Relaxed surfaces of RuReOsB6 (Pmn21)

Miller indices refer to the conventional cell with roughly a = 4.7 Å, b = 4.1 Å, c = 8.7 Å. A slab's termination, or an adsorbate's site, needn't be the most stable one. Unless it was free, the lattice is the bulk crystal's, which may come from another functional.

A (103) slab (60 B, 10 Os, 10 Re and 10 Ru atoms), relaxed in r2SCAN with the first 30 atoms held:
90
Lattice="4.069 0 0 0 16.3847 0 0 0 25.3022" pbc="T T F"
B 1.517 2.297 10.685
B 2.574 5.029 10.689
B 1.48 7.769 10.678
B 2.552 10.489 10.685
B 1.495 13.221 10.689
B 2.589 15.961 10.678
B 2.589 1.959 12.162
B 1.517 4.688 12.174
B 2.574 7.414 12.175
B 1.48 10.151 12.162
B 2.552 12.88 12.174
B 1.495 15.607 12.175
Re 3.488 5.464 12.649
Re 0.581 13.656 12.649
Ru 3.473 0.001 12.651
Os 0.608 2.73 12.654
Ru 0.596 8.193 12.651
Os 3.461 10.922 12.654
B 1.495 0.771 13.14
B 2.589 3.511 13.129
B 1.517 6.232 13.136
B 2.574 8.964 13.14
B 1.48 11.704 13.129
B 2.552 14.424 13.136
B 2.552 0.431 14.625
B 1.495 3.157 14.626
B 2.589 5.894 14.613
B 1.517 8.623 14.625
B 2.574 11.349 14.626
B 1.48 14.086 14.613
B 1.469 2.254 7.383
B 2.548 5.014 7.394
B 1.427 7.721 7.401
B 2.6 10.446 7.383
B 1.521 13.206 7.394
B 2.642 15.913 7.401
Ru 0.58 0.344 7.818
Os 3.437 3.1 7.829
Re 0.532 5.837 7.834
Ru 3.489 8.536 7.818
Os 0.632 11.293 7.829
Re 3.537 14.03 7.834
B 1.429 3.859 8.04
B 2.64 12.052 8.04
B 2.587 1.125 8.135
B 2.549 6.597 8.139
B 1.482 9.318 8.135
B 1.52 14.79 8.139
B 1.526 0.759 9.71
B 2.576 3.492 9.737
B 1.477 6.218 9.717
B 2.543 8.951 9.71
B 1.493 11.684 9.737
B 2.592 14.411 9.717
Re 3.491 1.531 10.194
Ru 0.593 4.263 10.23
Os 3.466 6.979 10.216
Re 0.578 9.723 10.194
Ru 3.476 12.456 10.23
Os 0.603 15.171 10.216
Re 0.58 1.199 15.1
Ru 3.479 3.945 15.075
Os 0.604 6.655 15.095
Re 3.489 9.392 15.1
Ru 0.59 12.138 15.075
Os 3.465 14.847 15.095
B 2.55 1.974 15.581
B 1.492 4.698 15.588
B 2.581 7.431 15.588
B 1.519 10.167 15.581
B 2.577 12.89 15.588
B 1.488 15.623 15.588
B 1.49 1.605 17.122
B 2.579 9.797 17.122
B 2.564 4.321 17.226
B 1.505 12.514 17.226
B 1.435 7.078 17.251
B 2.634 15.27 17.251
Os 3.507 2.37 17.471
Re 0.556 5.083 17.473
Ru 3.434 7.859 17.496
Os 0.562 10.563 17.471
Re 3.513 13.276 17.473
Ru 0.635 16.052 17.496
B 2.635 0.505 17.918
B 1.45 3.175 17.915
B 2.54 5.92 17.902
B 1.434 8.698 17.918
B 2.619 11.367 17.915
B 1.529 14.113 17.902

A (001) slab (48 B, 8 Os, 8 Re and 8 Ru atoms), relaxed in r2SCAN with the first 42 atoms held:
72
Lattice="4.069 0 0 0 9.2718 0 0 0 31.8521" pbc="T T F"
Ru 3.473 0 11.591
B 1.495 0.913 11.599
B 1.495 3.723 11.599
Ru 3.473 4.636 11.591
B 1.495 5.549 11.599
B 1.495 8.359 11.599
B 2.552 1.409 13.039
Re 0.581 2.318 13.032
B 2.552 3.227 13.039
B 2.552 6.045 13.039
Re 0.581 6.954 13.032
B 2.552 7.863 13.039
Os 3.461 0 14.481
B 1.48 0.915 14.471
B 1.48 3.721 14.471
Os 3.461 4.636 14.481
B 1.48 5.55 14.471
B 1.48 8.357 14.471
B 2.574 1.405 15.93
Ru 0.596 2.318 15.922
B 2.574 3.231 15.93
B 2.574 6.041 15.93
Ru 0.596 6.954 15.922
B 2.574 7.867 15.93
Re 3.488 0 17.363
B 1.517 0.909 17.37
B 1.517 3.727 17.37
Re 3.488 4.636 17.363
B 1.517 5.545 17.37
B 1.517 8.363 17.37
B 2.589 1.403 18.803
Os 0.608 2.318 18.813
B 2.589 3.233 18.803
B 2.589 6.039 18.803
Os 0.608 6.954 18.813
B 2.589 7.868 18.803
Ru 3.473 0 20.253
B 1.495 0.913 20.261
B 1.495 3.723 20.261
Ru 3.473 4.636 20.253
B 1.495 5.549 20.261
B 1.495 8.359 20.261
B 2.573 6.098 7.371
B 2.573 7.81 7.371
Ru 0.514 6.954 7.471
B 1.491 5.499 8.61
B 1.491 8.409 8.61
Re 3.495 4.707 8.75
Re 3.495 9.201 8.75
B 1.533 0.854 8.817
B 1.533 3.782 8.817
Os 0.599 2.318 10.047
B 2.608 1.413 10.105
B 2.608 3.223 10.105
B 2.584 6.049 10.143
B 2.584 7.859 10.143
Os 0.61 6.954 10.202
B 2.54 1.412 21.698
Re 0.579 2.318 21.67
B 2.54 3.224 21.698
B 2.572 6.05 21.75
Re 0.57 6.954 21.801
B 2.572 7.858 21.75
B 1.476 5.478 23.036
B 1.476 8.43 23.036
Os 3.469 0.07 23.085
Os 3.469 4.566 23.085
B 1.469 0.884 23.2
B 1.469 3.752 23.2
Ru 0.582 2.318 24.404
B 2.591 1.441 24.476
B 2.591 3.195 24.476

A (102) slab (48 B, 8 Os, 8 Re and 8 Ru atoms), relaxed in r2SCAN with the first 26 atoms held:
72
Lattice="4.069 0 0 0 12.6886 0 0 0 26.8383" pbc="T T F"
B 1.48 4.616 11.134
B 2.589 11.318 11.468
Ru 3.473 9.302 11.57
B 2.552 7.284 11.666
B 1.517 1.304 12.007
Os 0.608 11.979 12.099
B 1.495 9.963 12.198
B 2.574 3.979 12.535
Re 3.488 1.974 12.623
B 2.589 12.654 12.716
B 1.48 6.667 13.05
B 1.517 2.633 13.249
Ru 0.596 4.651 13.152
B 2.552 9.343 13.59
Os 3.461 7.329 13.682
B 2.574 5.313 13.781
B 1.495 12.017 14.117
Re 0.581 10.012 14.205
B 1.48 8.004 14.299
B 2.589 2.017 14.633
Ru 3.473 0.001 14.735
B 2.552 10.671 14.831
B 1.517 4.692 15.172
Os 0.608 2.678 15.264
B 1.495 0.662 15.363
B 2.574 7.367 15.7
B 2.612 2.475 7.414
Os 3.586 0.672 7.585
B 1.532 1.179 7.795
B 2.006 11.975 7.758
B 1.466 5.179 7.905
Re 0.583 3.253 7.966
B 2.6 3.932 8.411
B 2.589 7.882 8.418
Ru 3.501 5.91 8.474
B 1.464 10.66 8.743
B 1.489 6.61 8.933
Os 0.599 8.59 9
B 2.592 0.613 9.442
B 2.577 9.342 9.37
Re 3.472 11.288 9.489
B 1.492 3.291 9.89
Ru 0.592 1.273 10.042
B 1.502 11.94 10.099
B 2.545 5.962 10.413
Os 3.473 3.935 10.538
B 2.564 1.944 10.635
B 1.491 8.648 10.937
Re 0.581 6.628 11.036
Re 3.487 5.356 15.79
B 2.587 3.337 15.904
B 1.494 10.031 16.199
Ru 0.583 8.05 16.281
B 1.518 6.024 16.41
B 2.572 0.036 16.731
Os 3.469 10.685 16.828
B 2.562 8.675 16.938
Re 0.594 0.698 17.338
B 1.495 2.657 17.45
B 1.472 11.371 17.416
Ru 3.464 3.413 17.843
B 2.575 5.374 17.859
B 2.6 1.338 18.057
Os 0.556 6.061 18.344
B 1.454 4.127 18.413
B 1.462 8.031 18.481
B 2.586 6.771 18.932
Re 3.472 8.731 18.866
B 2.533 10.802 18.968
B 2.071 12.668 18.967
Ru 0.475 11.308 19.27
B 1.458 9.509 19.424
